Relaxed structures: P63/mmc Hf(0001) on P63/mmc Li3P(10-10)

7 cells of Hf(0001) on 2 of Li3P(10-10), with [1-540] along [1-210]; the film is strained by +3.3% and +0.2% in the plane and −0.7% along its normal. The learned potential PET-MAD placed the film on the substrate, for up to three pairs of terminations. DFT then relaxed up to 6 Å on each side of the interface, with the rest of the substrate held and the rest of the film rigid, and the same atoms of each slab alone.

The interface (Hf35Li84P28), relaxed in r2SCAN+rVV10:
147
Lattice="-8.4421 0 0 -4.221 -7.5338 0 0 0 50.4" pbc="T T F"
Li -6.325 -1.885 6.828
Li -2.104 -1.885 6.828
P -8.437 -1.886 8.04
P -4.216 -1.886 8.04
Li -8.44 -6.976 8.097
Li -4.219 -6.976 8.097
Li -8.445 -4.331 8.097
Li -4.224 -4.331 8.097
P -10.551 -5.652 9.099
P -6.33 -5.652 9.099
Li -6.334 -3.126 9.232
Li -2.113 -3.126 9.232
Li -6.329 -0.644 9.236
Li -2.108 -0.644 9.236
Li -8.441 -5.656 10.407
Li -4.22 -5.656 10.407
Li -8.441 -1.889 10.455
Li -4.219 -1.889 10.455
Li -10.555 -6.899 11.641
Li -6.334 -6.899 11.641
Li -10.553 -4.402 11.639
Li -6.332 -4.402 11.639
P -6.33 -1.883 11.662
P -2.109 -1.883 11.662
P -8.442 -5.65 12.853
P -4.221 -5.65 12.853
Li -8.442 -3.135 12.853
Li -4.221 -3.135 12.853
Li -8.442 -0.632 12.853
Li -4.221 -0.632 12.853
Li -10.553 -5.65 14.071
Li -6.332 -5.65 14.071
Li -6.332 -1.883 14.071
Li -2.111 -1.883 14.071
Li -8.442 -6.902 15.29
Li -4.221 -6.902 15.29
Li -8.442 -4.399 15.29
Li -4.221 -4.399 15.29
P -8.442 -1.883 15.29
P -4.221 -1.883 15.29
P -10.553 -5.65 16.509
P -6.332 -5.65 16.509
Li -6.332 -3.135 16.509
Li -2.111 -3.135 16.509
Li -6.332 -0.632 16.509
Li -2.111 -0.632 16.509
Li -8.442 -5.65 17.727
Li -4.221 -5.65 17.727
Li -8.442 -1.883 17.727
Li -4.221 -1.883 17.727
Li -10.553 -6.902 18.946
Li -6.332 -6.902 18.946
Li -10.553 -4.399 18.946
Li -6.332 -4.399 18.946
P -6.332 -1.883 18.946
P -2.111 -1.883 18.946
P -8.442 -5.65 20.164
P -4.221 -5.65 20.164
Li -8.442 -3.135 20.164
Li -4.221 -3.135 20.164
Li -8.442 -0.632 20.164
Li -4.221 -0.632 20.164
Li -10.553 -5.65 21.383
Li -6.332 -5.65 21.383
Li -6.332 -1.883 21.383
Li -2.111 -1.883 21.383
Li -8.442 -6.902 22.601
Li -4.221 -6.902 22.601
Li -8.442 -4.399 22.601
Li -4.221 -4.399 22.601
P -8.442 -1.883 22.601
P -4.221 -1.883 22.601
P -10.553 -5.65 23.82
P -6.332 -5.65 23.82
Li -6.332 -3.135 23.82
Li -2.111 -3.135 23.82
Li -6.332 -0.632 23.82
Li -2.111 -0.632 23.82
Li -8.442 -5.65 25.038
Li -4.221 -5.65 25.038
Li -8.442 -1.883 25.038
Li -4.221 -1.883 25.038
Li -10.553 -6.902 26.257
Li -6.332 -6.902 26.257
Li -10.553 -4.399 26.257
Li -6.332 -4.399 26.257
P -6.332 -1.883 26.257
P -2.111 -1.883 26.257
Li -4.264 -3.08 27.361
Li -8.428 -0.694 27.431
Li -4.261 -0.662 27.408
P -8.323 -5.729 27.503
P -4.149 -5.654 27.539
Li -8.525 -3.238 27.662
Li -6.393 -1.838 28.647
Li -2.12 -1.709 28.684
Li -10.308 -5.856 28.851
Li -6.314 -5.098 28.855
Li -3.556 -4.241 29.443
P -4.32 -2.002 29.704
Li -7.955 -7.013 29.826
Li -4.379 -6.834 29.807
P -8.439 -1.918 29.836
Li -8.483 -4.302 31.086
Li -2.13 -2.849 31.05
Li -6.482 -2.591 31.282
Li -6.528 -0.207 31.316
P -10.896 -5.296 31.57
Li -4.689 -4.335 31.579
Li -1.01 -0.736 31.601
P -6.493 -6.084 31.828
Li -3.902 -1.132 31.768
Hf -3.773 -6.645 33.719
Hf -9.117 -5.779 33.673
Hf -3.097 -3.455 33.843
Hf -6.302 -4.457 33.941
Hf -8.523 -2.296 33.874
Hf -2.565 -0.307 33.97
Hf -5.555 -1.387 34.07
Hf -10.386 -6.975 36.25
Hf -4.316 -4.934 36.23
Hf -9.693 -3.878 36.192
Hf -7.398 -6.038 36.282
Hf -3.659 -1.772 36.347
Hf -0.642 -0.556 36.281
Hf -6.773 -2.768 36.372
Hf -12.189 -6.693 38.788
Hf -9.174 -5.617 38.788
Hf -6.159 -4.54 38.788
Hf -3.144 -3.464 38.788
Hf -8.571 -2.388 38.788
Hf -5.556 -1.312 38.788
Hf -2.541 -0.235 38.788
Hf -10.345 -7.085 41.338
Hf -7.33 -6.008 41.338
Hf -4.315 -4.932 41.338
Hf -9.742 -3.856 41.338
Hf -6.727 -2.78 41.338
Hf -3.712 -1.703 41.338
Hf -0.697 -0.627 41.338
Hf -12.186 -6.713 43.73
Hf -9.171 -5.637 43.73
Hf -6.156 -4.561 43.73
Hf -3.14 -3.484 43.73
Hf -8.568 -2.408 43.73
Hf -5.553 -1.332 43.73
Hf -2.538 -0.256 43.73

The strained slab of P63/mmc Hf(0001) alone (Hf35), relaxed in r2SCAN+rVV10:
35
Lattice="-8.4421 0 0 -4.221 -7.5338 0 0 0 23.04" pbc="T T F"
Hf -12.005 -6.793 6.645
Hf -8.991 -5.716 6.645
Hf -5.975 -4.639 6.644
Hf -2.959 -3.563 6.645
Hf -8.387 -2.487 6.645
Hf -5.372 -1.41 6.645
Hf -2.356 -0.334 6.645
Hf -10.149 -7.154 8.99
Hf -7.133 -6.078 8.989
Hf -4.119 -5.002 8.989
Hf -9.546 -3.925 8.989
Hf -6.531 -2.85 8.989
Hf -3.515 -1.773 8.989
Hf -0.5 -0.697 8.989
Hf -11.986 -6.765 11.519
Hf -8.971 -5.689 11.519
Hf -5.956 -4.613 11.519
Hf -2.941 -3.537 11.519
Hf -8.368 -2.46 11.519
Hf -5.353 -1.384 11.519
Hf -2.338 -0.308 11.519
Hf -10.142 -7.157 14.069
Hf -7.127 -6.081 14.069
Hf -4.112 -5.005 14.069
Hf -9.539 -3.929 14.069
Hf -6.524 -2.852 14.069
Hf -3.509 -1.776 14.069
Hf -0.494 -0.7 14.069
Hf -11.982 -6.786 16.461
Hf -8.967 -5.709 16.461
Hf -5.952 -4.633 16.461
Hf -2.937 -3.557 16.461
Hf -8.364 -2.481 16.461
Hf -5.349 -1.404 16.461
Hf -2.334 -0.328 16.461
